Relaxed structures from a DFT study of N on Si's site next to interstitial Ni in Si (Fd-3m)

They can include metastable forms and reference structures, such as a clean host or a free molecule. Learned potentials proposed many of the starting structures, and made any amorphous part.

A periodic cell (NNiSi255, charge +1), relaxed in HSE06:
257
Lattice="-10.8781 10.8781 10.8781 10.8781 -10.8781 10.8781 10.8781 10.8781 -10.8781" pbc="T T T"
Ni 11.357 9.22 -9.151
N 11.198 7.846 -7.843
Si 9.81 6.947 -6.946
Si 12.117 9.221 -6.862
Si 9.518 12.222 -6.809
Si 6.797 14.955 -6.792
Si 5.46 5.453 -5.453
Si 10.918 5.463 -5.463
Si 8.273 8.182 -5.542
Si 10.862 10.774 -5.516
Si 13.616 8.104 -5.43
Si 5.439 10.877 -5.434
Si 8.161 13.587 -5.439
Si 5.434 16.317 -5.428
Si 6.87 6.814 -4.154
Si 4.096 4.088 -4.088
Si 9.525 4.107 -4.107
Si 14.962 4.072 -4.072
Si 12.258 6.777 -4.052
Si 4.08 9.52 -4.078
Si 9.515 9.519 -4.07
Si 6.796 12.238 -4.075
Si 4.071 14.964 -4.064
Si 5.481 8.159 -2.762
Si 5.447 2.725 -2.726
Si 10.878 2.736 -2.736
Si 16.317 2.714 -2.715
Si 2.729 5.437 -2.724
Si 13.61 5.423 -2.695
Si 8.169 5.452 -2.738
Si 10.884 8.154 -2.721
Si 2.72 10.882 -2.715
Si 8.153 10.879 -2.714
Si 5.435 13.6 -2.716
Si 2.705 16.326 -2.699
Si 4.092 1.361 -1.363
Si 9.516 1.37 -1.37
Si 14.937 1.365 -1.366
Si 20.345 1.379 -1.376
Si 1.366 4.076 -1.356
Si 6.806 4.088 -1.373
Si 12.23 4.076 -1.351
Si 4.106 6.8 -1.386
Si 9.519 6.802 -1.361
Si 1.363 9.518 -1.359
Si 6.796 9.518 -1.361
Si 12.235 9.517 -1.358
Si 4.073 12.246 -1.355
Si 9.515 12.236 -1.36
Si 6.79 14.962 -1.356
Si 1.348 15.019 -1.294
Si 4.014 17.681 -1.293
Si 5.451 0.003 -0.004
Si 10.875 0.006 -0.006
Si 16.286 0.007 -0.007
Si 2.734 2.717 -0.002
Si 8.158 2.726 -0.005
Si 13.587 2.72 0.007
Si 0.006 5.439 0.001
Si 5.445 5.439 -0.007
Si 10.873 5.442 0.003
Si 2.735 8.155 -0.015
Si 8.157 8.159 0
Si -0.001 10.877 0
Si 5.434 10.88 0
Si 2.711 13.608 0.009
Si 8.154 13.6 0
Si 5.429 16.323 0.01
Si -0.016 16.401 0.107
Si 2.632 19.052 0.119
Si 17.622 1.398 1.339
Si 4.099 -1.36 1.359
Si 9.519 -1.357 1.357
Si 14.943 -1.36 1.36
Si 1.367 1.361 1.366
Si 6.801 1.361 1.359
Si 12.232 1.358 1.365
Si -1.359 4.084 1.363
Si 4.083 4.078 1.358
Si 9.515 4.079 1.362
Si 14.939 4.093 1.36
Si 1.368 6.799 1.355
Si 6.799 6.796 1.359
Si 12.23 6.805 1.362
Si 4.079 9.516 1.358
Si 9.514 9.521 1.36
Si 1.357 12.237 1.361
Si 6.792 12.241 1.359
Si 4.069 14.967 1.363
Si 1.237 17.757 1.658
Si 5.448 -2.727 2.726
Si 10.878 -2.719 2.719
Si 16.309 -2.716 2.715
Si 2.634 -0.121 2.705
Si 8.161 0.002 2.72
Si 13.59 0.001 2.726
Si 18.962 0.06 2.725
Si -0.006 2.713 2.718
Si 5.399 2.676 2.719
Si 10.874 2.721 2.724
Si 16.288 2.742 2.73
Si -2.722 5.439 2.727
Si 2.72 5.434 2.717
Si 8.142 5.423 2.722
Si 13.587 5.448 2.725
Si -0.005 8.155 2.716
Si 5.438 8.154 2.718
Si 10.872 8.162 2.723
Si -2.72 10.878 2.718
Si 2.717 10.874 2.716
Si 8.154 10.88 2.72
Si 0.006 13.6 2.724
Si 5.432 13.603 2.724
Si -2.606 16.42 2.697
Si 2.733 16.312 2.77
Si 4.12 -4.103 4.101
Si 9.52 -4.08 4.08
Si 14.956 -4.077 4.077
Si 6.803 -1.36 4.079
Si 12.233 -1.356 4.09
Si 17.671 -1.361 4.073
Si 4.013 1.294 4.077
Si 9.517 1.361 4.085
Si 14.95 1.36 4.088
Si 1.356 4.074 4.076
Si 6.773 4.051 4.079
Si 12.235 4.08 4.084
Si -1.367 6.799 4.088
Si 4.079 6.794 4.079
Si 9.511 6.79 4.079
Si -4.078 9.519 4.081
Si 1.352 9.516 4.073
Si 6.799 9.513 4.078
Si -1.359 12.24 4.076
Si 4.081 12.229 4.077
Si 1.38 14.931 4.1
Si -4.009 15.032 4.065
Si 10.881 -5.441 5.441
Si 8.163 -2.718 5.44
Si 13.597 -2.719 5.441
Si 5.429 -0.011 5.433
Si 2.704 2.7 5.431
Si 8.154 2.716 5.443
Si -0.004 5.434 5.438
Si 5.433 5.428 5.439
Si 10.874 5.439 5.443
Si 2.709 8.153 5.43
Si 8.155 8.152 5.438
Si -5.432 10.884 5.438
Si -0.005 10.875 5.436
Si 5.438 10.87 5.435
Si -2.709 13.616 5.426
Si 5.468 -5.458 5.458
Si 10.879 0.014 5.456
Si 13.592 2.725 5.452
Si -2.736 8.156 5.455
Si 2.732 13.574 5.455
Si 1.348 1.297 6.741
Si 9.517 -6.801 6.801
Si 6.809 -4.077 6.806
Si 12.24 -4.081 6.801
Si 4.07 -1.362 6.791
Si 9.52 -1.358 6.803
Si 6.79 1.356 6.794
Si 12.233 1.383 6.827
Si -1.363 4.072 6.797
Si 4.071 4.064 6.793
Si 9.515 4.081 6.805
Si -4.105 6.799 6.827
Si 1.357 6.793 6.797
Si 6.797 6.792 6.801
Si 12.235 6.801 6.802
Si -6.793 9.519 6.798
Si -1.363 9.516 6.799
Si 4.062 9.518 6.785
Si 9.519 9.515 6.794
Si 1.352 12.23 6.801
Si 6.792 12.242 6.789
Si -4.071 12.25 6.789
Si 2.711 -0.009 8.15
Si -0.004 2.68 8.124
Si 5.411 8.148 8.137
Si 8.143 10.87 8.141
Si 10.883 -8.161 8.161
Si 8.166 -5.436 8.163
Si 5.433 -2.724 8.155
Si 10.881 -2.719 8.161
Si 8.154 0 8.157
Si 5.435 2.715 8.156
Si 10.875 2.757 8.2
Si -2.724 5.435 8.161
Si 2.715 5.426 8.153
Si 8.161 5.438 8.168
Si -5.478 8.159 8.201
Si -0.004 8.154 8.157
Si 10.872 8.158 8.161
Si -8.143 10.879 8.157
Si -2.72 10.883 8.152
Si 2.709 10.872 8.158
Si 6.791 -6.788 9.514
Si 4.081 -4.077 9.528
Si 9.523 -4.078 9.523
Si 6.793 -1.359 9.516
Si 4.073 1.355 9.511
Si 9.515 1.361 9.52
Si 1.356 4.052 9.496
Si 6.796 4.075 9.518
Si -1.361 6.793 9.517
Si 4.072 6.791 9.518
Si 9.519 6.808 9.532
Si -9.51 9.511 9.51
Si -4.077 9.519 9.517
Si 1.354 9.513 9.519
Si 6.745 9.539 9.481
Si 8.084 8.149 10.817
Si 8.141 -8.139 10.887
Si 5.437 -5.435 10.886
Si 2.717 -2.716 10.883
Si 8.155 -2.72 10.876
Si -0.002 0 10.88
Si 5.435 0.001 10.877
Si 2.72 2.715 10.874
Si 8.154 2.716 10.877
Si 0 5.423 10.865
Si 5.438 5.433 10.878
Si -2.717 8.158 10.876
Si 2.712 8.152 10.877
Si 9.307 9.654 12.098
Si 6.799 -4.078 12.243
Si 4.08 -1.358 12.241
Si 9.515 -1.36 12.235
Si 1.362 1.358 12.238
Si 6.797 1.362 12.238
Si -1.358 4.076 12.236
Si 4.08 4.078 12.237
Si 9.516 4.072 12.237
Si -4.075 6.799 12.238
Si 1.355 6.789 12.234
Si 6.793 6.803 12.239
Si 5.438 -2.718 13.602
Si 2.735 0.015 13.601
Si 0.002 2.718 13.597
Si 5.481 2.762 13.598
Si -2.715 5.438 13.596
Si 2.719 5.437 13.597
Si 4.079 -4.08 14.961
Si 1.368 -1.355 14.956
Si -1.355 1.355 14.956
Si 4.106 1.386 14.956
Si -4.068 4.072 14.955
Si 1.362 4.077 14.959
Si 2.72 -2.718 16.32
Si 0.005 -0.001 16.317
Si -2.713 2.714 16.314
Si 2.729 2.724 16.319
Si 1.365 1.356 17.679
Si 0.026 0.04 21.709

A periodic cell (NNiSi255, charge +1), relaxed in DD-r2SCAN (8.5% exact exchange):
257
Lattice="-10.8755 10.8755 10.8755 10.8755 -10.8755 10.8755 10.8755 10.8755 -10.8755" pbc="T T T"
Ni 11.391 9.288 -9.075
N 11.191 7.841 -7.836
Si 9.801 6.943 -6.944
Si 12.11 9.229 -6.846
Si 9.516 12.219 -6.805
Si 6.797 14.952 -6.79
Si 5.459 5.452 -5.451
Si 10.915 5.462 -5.463
Si 8.269 8.18 -5.538
Si 10.859 10.781 -5.504
Si 13.613 8.103 -5.429
Si 5.439 10.875 -5.434
Si 8.159 13.584 -5.437
Si 5.434 16.313 -5.427
Si 6.867 6.812 -4.151
Si 4.095 4.087 -4.087
Si 9.523 4.106 -4.106
Si 14.96 4.072 -4.072
Si 12.255 6.775 -4.052
Si 4.08 9.518 -4.078
Si 9.512 9.517 -4.067
Si 6.795 12.235 -4.074
Si 4.071 14.96 -4.063
Si 5.48 8.157 -2.76
Si 10.877 2.735 -2.735
Si 16.315 2.714 -2.715
Si 2.73 5.436 -2.723
Si 13.608 5.422 -2.696
Si 8.167 5.45 -2.737
Si 10.882 8.152 -2.719
Si 2.721 10.88 -2.715
Si 8.151 10.877 -2.712
Si 5.435 13.597 -2.715
Si 2.707 16.323 -2.699
Si 9.515 1.37 -1.37
Si 14.937 1.364 -1.365
Si 20.345 1.383 -1.374
Si 1.367 4.075 -1.357
Si 6.805 4.087 -1.373
Si 12.229 4.075 -1.352
Si 4.106 6.798 -1.385
Si 9.517 6.8 -1.361
Si 1.363 9.516 -1.359
Si 6.795 9.516 -1.359
Si 12.233 9.515 -1.357
Si 4.073 12.243 -1.355
Si 9.513 12.234 -1.359
Si 6.789 14.958 -1.356
Si 1.35 15.017 -1.294
Si 4.016 17.678 -1.295
Si 10.874 0.005 -0.007
Si 16.287 0.006 -0.006
Si 2.731 2.711 -0.005
Si 8.157 2.725 -0.005
Si 13.586 2.718 0.006
Si 0.007 5.437 0.001
Si 5.443 5.435 -0.007
Si 10.872 5.44 0.003
Si 2.735 8.154 -0.015
Si 8.155 8.156 0
Si 0.001 10.875 -0.001
Si 5.433 10.878 0
Si 2.712 13.606 0.009
Si 5.429 16.32 0.008
Si -0.014 16.402 0.107
Si 2.631 19.05 0.114
Si 17.624 1.394 1.34
Si 9.518 -1.357 1.356
Si 14.942 -1.36 1.36
Si 1.364 1.352 1.364
Si 6.8 1.36 1.358
Si 12.23 1.357 1.363
Si -1.357 4.082 1.363
Si 4.08 4.073 1.357
Si 9.514 4.078 1.361
Si 14.939 4.09 1.359
Si 1.369 6.798 1.354
Si 6.797 6.793 1.358
Si 12.229 6.803 1.361
Si 4.079 9.514 1.358
Si 9.512 9.518 1.36
Si 1.358 12.235 1.36
Si 6.791 12.24 1.359
Si -1.36 14.949 1.358
Si 4.067 14.967 1.362
Si 1.232 17.772 1.651
Si 5.447 -2.726 2.724
Si 10.877 -2.717 2.719
Si 16.308 -2.715 2.715
Si 2.637 -0.121 2.703
Si 8.16 0.001 2.718
Si 13.589 0.001 2.725
Si 18.969 0.052 2.721
Si -0.006 2.708 2.717
Si 5.399 2.675 2.718
Si 10.873 2.719 2.722
Si 16.288 2.739 2.73
Si -2.72 5.438 2.726
Si 2.72 5.432 2.716
Si 8.141 5.421 2.721
Si 13.586 5.445 2.723
Si -0.003 8.153 2.715
Si 5.437 8.152 2.717
Si 10.871 8.16 2.721
Si -2.717 10.876 2.717
Si 2.718 10.872 2.716
Si 8.152 10.878 2.719
Si 0.007 13.598 2.722
Si 5.43 13.602 2.723
Si -2.609 16.412 2.698
Si 2.725 16.317 2.761
Si 9.518 -4.079 4.079
Si 14.954 -4.076 4.076
Si 6.802 -1.36 4.077
Si 12.232 -1.355 4.089
Si 17.67 -1.36 4.071
Si 4.013 1.295 4.078
Si 9.516 1.36 4.083
Si 14.948 1.36 4.087
Si 6.772 4.05 4.078
Si 1.357 4.072 4.073
Si 12.233 4.078 4.082
Si -1.365 6.798 4.087
Si 4.078 6.792 4.077
Si 9.509 6.788 4.078
Si -4.075 9.517 4.079
Si 1.355 9.514 4.073
Si 6.798 9.511 4.076
Si -1.357 12.237 4.074
Si 4.081 12.227 4.076
Si 1.381 14.932 4.095
Si -4.009 15.025 4.065
Si 10.88 -5.439 5.439
Si 8.162 -2.717 5.438
Si 13.596 -2.718 5.44
Si 5.428 -0.011 5.432
Si 2.704 2.7 5.431
Si 8.153 2.715 5.441
Si -0.003 5.431 5.436
Si 5.433 5.427 5.437
Si 10.872 5.436 5.44
Si 2.711 8.151 5.43
Si 8.154 8.15 5.436
Si -5.429 10.881 5.435
Si -0.003 10.873 5.434
Si 5.438 10.868 5.434
Si -2.707 13.612 5.425
Si 5.465 -5.455 5.454
Si 10.877 0.014 5.454
Si 13.591 2.724 5.45
Si -2.733 8.154 5.452
Si 2.731 13.574 5.451
Si 1.35 1.302 6.747
Si 9.515 -6.799 6.798
Si 6.808 -4.076 6.803
Si 12.238 -4.08 6.799
Si 4.07 -1.362 6.79
Si 9.519 -1.358 6.801
Si 6.789 1.355 6.792
Si 12.232 1.383 6.825
Si -1.362 4.072 6.795
Si 4.072 4.064 6.791
Si 9.514 4.079 6.802
Si -4.101 6.798 6.823
Si 1.358 6.791 6.795
Si 6.797 6.791 6.798
Si 12.234 6.797 6.798
Si -6.79 9.516 6.794
Si -1.361 9.514 6.796
Si 4.065 9.516 6.786
Si 9.518 9.513 6.791
Si -4.069 12.246 6.787
Si 1.354 12.229 6.798
Si 6.793 12.238 6.789
Si 2.712 -0.008 8.149
Si -0.003 2.684 8.126
Si 5.416 8.147 8.139
Si -2.717 10.88 8.149
Si 8.146 10.869 8.142
Si -5.429 13.6 8.149
Si 10.883 -8.157 8.157
Si 8.164 -5.435 8.16
Si 5.433 -2.723 8.153
Si 10.879 -2.718 8.158
Si 8.154 0 8.154
Si 5.435 2.714 8.154
Si 10.874 2.757 8.198
Si -2.723 5.434 8.159
Si 2.716 5.426 8.152
Si 8.159 5.435 8.164
Si -5.474 8.158 8.197
Si -0.002 8.152 8.154
Si 10.871 8.154 8.154
Si -8.14 10.876 8.151
Si 2.71 10.87 8.155
Si 6.791 -6.786 9.511
Si 4.081 -4.076 9.525
Si 9.522 -4.078 9.52
Si 6.794 -1.359 9.513
Si 4.074 1.355 9.51
Si 9.514 1.361 9.518
Si 1.357 4.054 9.497
Si 6.796 4.074 9.515
Si -1.359 6.792 9.514
Si 4.074 6.79 9.515
Si 9.518 6.804 9.525
Si -4.074 9.516 9.513
Si 1.355 9.511 9.516
Si 6.754 9.536 9.486
Si -6.784 12.234 9.509
Si 8.096 8.143 10.823
Si 8.141 -8.137 10.884
Si 5.437 -5.434 10.883
Si 2.718 -2.716 10.88
Si 8.155 -2.72 10.874
Si -0.001 0 10.877
Si 5.436 0.001 10.874
Si -2.723 2.722 10.876
Si 2.72 2.714 10.872
Si 8.154 2.716 10.875
Si 0.002 5.424 10.863
Si 5.438 5.432 10.875
Si -2.715 8.156 10.873
Si 2.714 8.151 10.874
Si -5.425 10.879 10.87
Si 9.328 9.642 12.1
Si 6.8 -4.078 12.24
Si 4.081 -1.357 12.237
Si 9.515 -1.36 12.232
Si 1.363 1.358 12.235
Si 6.798 1.362 12.235
Si -1.357 4.075 12.233
Si 4.08 4.077 12.234
Si -4.073 6.797 12.234
Si 1.357 6.789 12.231
Si 6.792 6.8 12.236
Si -6.776 9.515 12.231
Si 5.439 -2.718 13.597
Si 2.735 0.014 13.597
Si 0.003 2.717 13.593
Si 5.479 2.76 13.594
Si -2.713 5.437 13.593
Si 2.72 5.437 13.593
Si 4.08 -4.079 14.956
Si 1.369 -1.355 14.952
Si -1.355 1.355 14.952
Si 4.105 1.384 14.952
Si -4.067 4.072 14.952
Si 1.362 4.077 14.954
Si -6.759 6.774 14.972
Si 2.721 -2.718 16.315
Si 0.006 -0.001 16.311
Si -2.711 2.714 16.31
Si 2.73 2.724 16.313
Si 1.366 1.357 17.672
Si 1.37 -1.369 20.376
Si 0.023 0.025 21.7

A periodic cell (NNiSi255, charge +1), relaxed in r2SCAN:
257
Lattice="-10.8885 10.8885 10.8885 10.8885 -10.8885 10.8885 10.8885 10.8885 -10.8885" pbc="T T T"
Ni 11.45 9.212 -9.159
N 11.2 7.836 -7.834
Si 9.802 6.945 -6.946
Si 12.116 9.241 -6.874
Si 9.528 12.237 -6.812
Si 5.465 5.458 -5.458
Si 10.926 5.467 -5.467
Si 8.274 8.188 -5.541
Si 10.872 10.792 -5.518
Si 13.622 8.12 -5.443
Si 5.446 10.889 -5.44
Si 8.169 13.602 -5.442
Si 5.44 16.333 -5.433
Si 6.873 6.819 -4.152
Si 4.1 4.092 -4.092
Si 9.534 4.109 -4.109
Si 14.977 4.077 -4.077
Si 12.269 6.787 -4.06
Si 4.086 9.529 -4.083
Si 9.524 9.528 -4.074
Si 6.803 12.25 -4.079
Si 4.076 14.979 -4.068
Si 5.485 8.167 -2.761
Si 5.454 2.729 -2.729
Si 10.89 2.737 -2.737
Si 16.334 2.718 -2.718
Si 2.733 5.445 -2.728
Si 13.623 5.43 -2.701
Si 8.177 5.457 -2.739
Si 10.895 8.163 -2.723
Si 2.724 10.893 -2.718
Si 8.162 10.89 -2.717
Si 5.441 13.614 -2.718
Si 2.709 16.342 -2.702
Si 4.097 1.364 -1.366
Si 9.527 1.371 -1.371
Si 14.955 1.366 -1.366
Si 20.369 1.383 -1.38
Si 1.368 4.083 -1.359
Si 6.814 4.093 -1.373
Si 12.244 4.081 -1.354
Si 4.109 6.807 -1.385
Si 9.529 6.809 -1.362
Si 1.365 9.528 -1.36
Si 6.804 9.528 -1.362
Si 12.248 9.526 -1.36
Si 9.524 12.249 -1.361
Si 4.078 12.258 -1.356
Si 6.797 14.977 -1.358
Si 1.351 15.03 -1.299
Si 4.018 17.699 -1.295
Si 5.458 0.005 -0.006
Si 10.887 0.005 -0.006
Si 16.308 0.005 -0.005
Si 2.737 2.722 -0.005
Si 8.167 2.729 -0.005
Si 13.603 2.722 0.006
Si 0.006 5.445 0.001
Si 5.451 5.444 -0.006
Si 10.885 5.447 0.003
Si 2.737 8.164 -0.014
Si 8.166 8.167 0
Si 0 10.888 -0.001
Si 5.44 10.891 0
Si 2.715 13.621 0.009
Si 5.434 16.34 0.01
Si -0.016 16.413 0.101
Si 2.633 19.076 0.117
Si 20.248 -1.237 1.236
Si 17.652 1.391 1.342
Si 4.104 -1.358 1.358
Si 9.529 -1.358 1.359
Si 14.961 -1.361 1.362
Si 1.369 1.366 1.365
Si 6.808 1.363 1.36
Si 12.245 1.36 1.366
Si -1.359 4.088 1.365
Si 4.087 4.082 1.36
Si 9.526 4.083 1.363
Si 14.96 4.093 1.361
Si 1.37 6.807 1.357
Si 6.806 6.803 1.36
Si 12.245 6.81 1.363
Si 4.084 9.525 1.359
Si 9.525 9.53 1.362
Si 1.36 12.249 1.362
Si 6.799 12.254 1.361
Si 4.071 14.984 1.364
Si 1.227 17.777 1.649
Si 5.452 -2.728 2.728
Si 10.89 -2.721 2.722
Si 16.328 -2.718 2.718
Si 2.634 -0.118 2.702
Si 8.17 0.002 2.722
Si 13.606 0.001 2.728
Si 19.001 0.046 2.728
Si -0.005 2.717 2.722
Si 5.405 2.679 2.721
Si 10.886 2.724 2.726
Si 16.312 2.739 2.733
Si -2.724 5.445 2.729
Si 2.723 5.441 2.72
Si 8.151 5.428 2.724
Si 13.604 5.451 2.727
Si -0.004 8.164 2.72
Si 5.444 8.163 2.721
Si 10.884 8.169 2.725
Si -2.721 10.889 2.721
Si 2.721 10.885 2.72
Si 8.162 10.891 2.722
Si 0.006 13.613 2.726
Si 5.437 13.617 2.726
Si -2.615 16.429 2.702
Si 2.73 16.335 2.766
Si 4.118 -4.103 4.102
Si 9.529 -4.083 4.084
Si 14.972 -4.08 4.081
Si 6.809 -1.361 4.082
Si 12.247 -1.356 4.092
Si 17.691 -1.362 4.078
Si 4.017 1.296 4.08
Si 9.527 1.362 4.088
Si 14.967 1.362 4.092
Si -4.084 4.082 4.09
Si 1.359 4.079 4.08
Si 6.781 4.056 4.083
Si 12.248 4.084 4.088
Si -1.367 6.806 4.092
Si 4.084 6.801 4.083
Si 9.521 6.796 4.083
Si -4.081 9.528 4.085
Si 1.357 9.526 4.079
Si 6.807 9.523 4.082
Si 4.086 12.242 4.081
Si -1.359 12.252 4.08
Si 1.381 14.95 4.101
Si -4.016 15.041 4.07
Si 10.893 -5.445 5.446
Si 8.171 -2.72 5.445
Si 13.612 -2.72 5.446
Si 5.434 -0.01 5.438
Si 2.708 2.703 5.437
Si 8.162 2.719 5.448
Si -0.003 5.44 5.444
Si 5.439 5.433 5.444
Si 10.885 5.444 5.448
Si 2.715 8.161 5.438
Si 8.164 8.16 5.443
Si -5.436 10.895 5.443
Si -0.003 10.886 5.441
Si 5.445 10.881 5.441
Si -2.711 13.627 5.432
Si 5.47 -5.46 5.46
Si 10.89 0.014 5.46
Si 13.607 2.728 5.457
Si -2.737 8.165 5.46
Si 2.734 13.591 5.458
Si 9.526 -6.806 6.806
Si 6.815 -4.08 6.811
Si 12.253 -4.083 6.807
Si 4.072 -1.364 6.795
Si 9.529 -1.359 6.808
Si 1.351 1.302 6.751
Si 6.797 1.358 6.8
Si 12.247 1.383 6.832
Si -1.363 4.078 6.804
Si 4.076 4.068 6.799
Si 9.525 4.084 6.811
Si -4.107 6.806 6.833
Si 1.36 6.8 6.804
Si 6.805 6.799 6.806
Si 12.248 6.808 6.808
Si -6.8 9.528 6.804
Si -1.362 9.526 6.805
Si 4.072 9.528 6.796
Si 9.529 9.525 6.8
Si 1.356 12.243 6.807
Si -4.075 12.261 6.796
Si 6.8 12.254 6.796
Si -0.003 2.685 8.134
Si 10.897 -8.167 8.167
Si 8.174 -5.441 8.17
Si 5.437 -2.726 8.161
Si 10.892 -2.721 8.168
Si 2.715 -0.008 8.158
Si 8.162 0 8.164
Si 5.441 2.718 8.164
Si 10.886 2.757 8.205
Si -2.726 5.441 8.169
Si 2.719 5.433 8.161
Si 8.169 5.443 8.174
Si -5.483 8.168 8.209
Si -0.002 8.163 8.165
Si 5.425 8.157 8.151
Si 10.883 8.166 8.169
Si -8.15 10.893 8.163
Si -2.721 10.893 8.16
Si 2.714 10.883 8.166
Si 8.155 10.881 8.151
Si 6.8 -6.795 9.523
Si 4.086 -4.081 9.535
Si 9.533 -4.081 9.531
Si 6.8 -1.36 9.524
Si 4.078 1.357 9.52
Si 9.525 1.362 9.529
Si 1.359 4.058 9.507
Si 6.804 4.079 9.527
Si -1.361 6.801 9.526
Si 4.079 6.798 9.527
Si 9.529 6.812 9.538
Si -9.518 9.522 9.517
Si -4.08 9.528 9.525
Si 1.357 9.523 9.528
Si 6.765 9.547 9.5
Si 8.113 8.158 10.843
Si 8.153 -8.149 10.897
Si 5.444 -5.44 10.896
Si 2.721 -2.719 10.893
Si 8.163 -2.722 10.886
Si -0.001 0.001 10.89
Si 5.441 0.001 10.887
Si -2.727 2.725 10.889
Si 2.724 2.718 10.885
Si 8.163 2.718 10.887
Si 0.001 5.43 10.876
Si 5.446 5.44 10.889
Si -2.719 8.167 10.887
Si 2.717 8.161 10.887
Si 9.525 -1.361 12.247
Si 1.365 1.361 12.249
Si 6.805 1.363 12.25
Si -1.359 4.081 12.248
Si 4.085 4.083 12.248
Si 9.524 4.076 12.249
Si -4.079 6.806 12.249
Si 1.358 6.797 12.245
Si 6.807 -4.082 12.254
Si 4.085 -1.359 12.252
Si 6.802 6.81 12.251
Si 5.445 -2.721 13.614
Si 2.737 0.014 13.613
Si 0.003 2.721 13.61
Si 5.484 2.762 13.61
Si -2.717 5.444 13.609
Si 2.724 5.444 13.609
Si 4.084 -4.083 14.975
Si 1.37 -1.357 14.97
Si -1.356 1.358 14.97
Si 4.109 1.385 14.97
Si -4.073 4.078 14.969
Si 1.364 4.082 14.972
Si 2.724 -2.72 16.335
Si 0.006 -0.001 16.331
Si -2.715 2.718 16.33
Si 2.733 2.728 16.332
Si 1.368 1.36 17.693
Si 0.026 0.033 21.737
